Relaxed crystal structures

RbScAs2O7 (P21/c), relaxed in r2SCAN:
{"group": "P2_1/c", "cell": {"a": 7.838, "b": 10.665, "c": 8.811, "beta": 106.52}, "sites": [["Rb", "4e", 0.1702, 0.1783, 0.0501], ["Sc", "4e", 0.2353, 0.5991, 0.2653], ["As", "4e", 0.1376, 0.5932, 0.8354], ["As", "4e", 0.4423, 0.6384, 0.6921], ["O", "4e", 0.0007, 0.0114, 0.2221], ["O", "4e", 0.086, 0.7354, 0.756], ["O", "4e", 0.1465, 0.5888, 0.0244], ["O", "4e", 0.3078, 0.6086, 0.5126], ["O", "4e", 0.3507, 0.5522, 0.8219], ["O", "4e", 0.3532, 0.0809, 0.7779], ["O", "4e", 0.4523, 0.7123, 0.2522]]}

RbLiWO4 (P31c), relaxed in r2SCAN:
{"group": "P31c", "cell": {"a": 5.531, "c": 9.586}, "sites": [["Rb", "2a", 0, 0, 0], ["W", "2b", "1/3", "2/3", 0.2196], ["Li", "2b", "1/3", "2/3", 0.8344], ["O", "2b", "1/3", "2/3", 0.0341], ["O", "6c", 0.3513, 0.3712, 0.2786]]}

Rb4WRe2O12 (I-42d), relaxed in r2SCAN:
{"group": "I-42d", "cell": {"a": 11.769, "c": 12.035}, "sites": [["Rb", "16e", 0.9326, 0.1922, 0.2901], ["W", "4a", 0, 0, 0], ["Re", "8d", 0.6153, 0.25, 0.125], ["O", "16e", 0.9022, 0.0782, 0.0834], ["O", "16e", 0.698, 0.2371, 0.2433], ["O", "16e", 0.5314, 0.3696, 0.1378]]}

RbReO4 (P21/c), relaxed in r2SCAN:
{"group": "P2_1/n", "cell": {"a": 7.827, "b": 8.111, "c": 7.665, "beta": 102.68}, "sites": [["Rb", "4e", 0.2759, 0.1592, 0.1142], ["Re", "4e", 0.3118, 0.1718, 0.6229], ["O", "4e", 0.2605, 0.0089, 0.475], ["O", "4e", 0.3751, 0.3374, 0.5095], ["O", "4e", 0.4839, 0.1204, 0.7979], ["O", "4e", 0.1347, 0.2234, 0.7122]]}

Rb5W2ReO12 (P21/m), relaxed in r2SCAN:
{"group": "P2_1/m", "cell": {"a": 11.216, "b": 8.319, "c": 10.978, "beta": 118}, "sites": [["Rb", "4f", 0.3175, 0.0133, 0.67], ["Rb", "2e", 0.2685, 0.25, 0.9717], ["Rb", "2e", 0.0026, 0.25, 0.2714], ["Rb", "2e", 0.7294, 0.25, 0.763], ["Re", "2e", 0.4067, 0.25, 0.364], ["W", "2e", 0.6312, 0.25, 0.0377], ["W", "2e", 0.9536, 0.25, 0.6094], ["O", "2e", 0.332, 0.25, 0.4706], ["O", "2e", 0.5102, 0.25, 0.8588], ["O", "2e", 0.1321, 0.25, 0.6713], ["O", "2e", 0.5805, 0.25, 0.4648], ["O", "2e", 0.5476, 0.25, 0.1416], ["O", "2e", 0.8691, 0.25, 0.4255], ["O", "4f", 0.3563, 0.0808, 0.2607], ["O", "4f", 0.7382, 0.0789, 0.0794], ["O", "4f", 0.9028, 0.0776, 0.6696]]}

Rb4BaW3O12 (P63), relaxed in r2SCAN:
{"group": "P6_3", "cell": {"a": 11.073, "c": 8.253}, "sites": [["Ba", "2b", "1/3", "2/3", 0], ["Rb", "2b", "1/3", "2/3", 0.4814], ["Rb", "6c", 0.2547, 0.9816, 0.2392], ["W", "6c", 0.4044, 0.3662, 0.235], ["O", "6c", 0.3461, 0.4904, 0.215], ["O", "6c", 0.589, 0.4539, 0.2662], ["O", "6c", 0.3639, 0.2628, 0.0584], ["O", "6c", 0.3234, 0.2522, 0.4013]]}

Rb4WRe2O12 (C2), relaxed in r2SCAN:
{"group": "C2", "cell": {"a": 16.718, "b": 11.806, "c": 16.068, "beta": 90.01}, "sites": [["Rb", "4c", 0.046, 0, 0.1242], ["Rb", "4c", 0.0634, 0.4638, 0.6238], ["Rb", "4c", 0.1306, 0.355, 0.9639], ["Rb", "4c", 0.1415, 0.8395, 0.4436], ["Rb", "4c", 0.1448, 0.6424, 0.1815], ["Rb", "4c", 0.1478, 0.1305, 0.6958], ["Rb", "4c", 0.187, 0.7517, 0.8686], ["Rb", "4c", 0.1896, 0.2199, 0.3904], ["W", "4c", 0.1831, 0.5269, 0.4342], ["W", "4c", 0.1856, 0.0507, 0.948], ["Re", "2a", 0, 0.6791, 0], ["Re", "2b", 0, 0.1386, 0.5], ["Re", "4c", 0.0348, 0.8118, 0.6956], ["Re", "4c", 0.0616, 0.325, 0.2066], ["Re", "4c", 0.2484, 0.9476, 0.2228], ["O", "4c", 0.0038, 0.7605, 0.0894], ["O", "4c", 0.0093, 0.2491, 0.2811], ["O", "4c", 0.0323, 0.4649, 0.2124], ["O", "4c", 0.0385, 0.2725, 0.1086], ["O", "4c", 0.04, 0.8247, 0.5889], ["O", "4c", 0.043, 0.0553, 0.4238], ["O", "4c", 0.0645, 0.8266, 0.2749], ["O", "4c", 0.0703, 0.6801, 0.7237], ["O", "4c", 0.075, 0.2215, 0.543], ["O", "4c", 0.0849, 0.5953, 0.9973], ["O", "4c", 0.0913, 0.9145, 0.7455], ["O", "4c", 0.0972, 0.4383, 0.4283], ["O", "4c", 0.1002, 0.9619, 0.9565], ["O", "4c", 0.1629, 0.3146, 0.2263], ["O", "4c", 0.1643, 0.5031, 0.8172], ["O", "4c", 0.172, 0.1539, 0.8676], ["O", "4c", 0.1826, 0.6009, 0.5312], ["O", "4c", 0.1842, 0.6288, 0.3524], ["O", "4c", 0.1855, 0.0558, 0.2542], ["O", "4c", 0.1983, 0.1231, 0.0443], ["O", "4c", 0.2027, 0.8678, 0.1461], ["O", "4c", 0.2267, 0.3639, 0.6921], ["O", "4c", 0.2297, 0.9407, 0.5736], ["O", "4c", 0.2301, 0.4651, 0.0774]]}

RbOsReO8 (I-4), relaxed in r2SCAN:
{"group": "I-4", "cell": {"a": 5.921, "c": 13.04}, "sites": [["Re", "2a", 0, 0, 0], ["Rb", "2b", 0, 0, 0.5], ["Os", "2d", 0, 0.5, 0.75], ["O", "8g", 0.1576, 0.8195, 0.076], ["O", "8g", 0.8879, 0.7075, 0.676]]}

Rb2OsRe2O12 (I41/a), relaxed in r2SCAN:
{"group": "I4_1/a", "origin": 1, "cell": {"a": 5.884, "c": 38.864}, "sites": [["Os", "4a", 0, 0, 0], ["Re", "8e", 0.5, 0, 0.0839], ["Rb", "8e", 0, 0.5, 0.0843], ["O", "16f", 0.1143, 0.793, 0.025], ["O", "16f", 0.366, 0.1975, 0.0581], ["O", "16f", 0.2957, 0.8662, 0.1089]]}

Rb4WRe2O12 (P-3m1), relaxed in r2SCAN:
{"group": "P-3m1", "cell": {"a": 6.244, "c": 22.034}, "sites": [["Rb", "2d", "2/3", "1/3", 0.324], ["Rb", "2d", "2/3", "1/3", 0.1341], ["Rb", "2c", 0, 0, 0.1928], ["Rb", "2d", "1/3", "2/3", 0.4647], ["Re", "2d", "1/3", "2/3", 0.0708], ["W", "2d", "1/3", "2/3", 0.2617], ["Re", "2c", 0, 0, 0.4059], ["O", "2d", "1/3", "2/3", 0.9925], ["O", "2d", "1/3", "2/3", 0.3435], ["O", "2c", 0, 0, 0.3282], ["O", "6i", 0.1834, 0.8166, 0.0982], ["O", "6i", 0.4879, 0.5121, 0.2347], ["O", "6i", 0.8493, 0.1507, 0.4331]]}

Rb4WRe2O12 (P-3), relaxed in r2SCAN:
{"group": "P-3", "cell": {"a": 6.254, "c": 22.015}, "sites": [["Rb", "2d", "2/3", "1/3", 0.3237], ["Rb", "2d", "2/3", "1/3", 0.1348], ["Rb", "2c", 0, 0, 0.1921], ["Rb", "2d", "1/3", "2/3", 0.4649], ["Re", "2d", "1/3", "2/3", 0.0705], ["W", "2d", "1/3", "2/3", 0.2619], ["Re", "2c", 0, 0, 0.4059], ["O", "2d", "1/3", "2/3", 0.9922], ["O", "2d", "1/3", "2/3", 0.3436], ["O", "2c", 0, 0, 0.3281], ["O", "6g", 0.159, 0.7905, 0.0979], ["O", "6g", 0.5198, 0.5463, 0.235], ["O", "6g", 0.849, 0.15, 0.433]]}
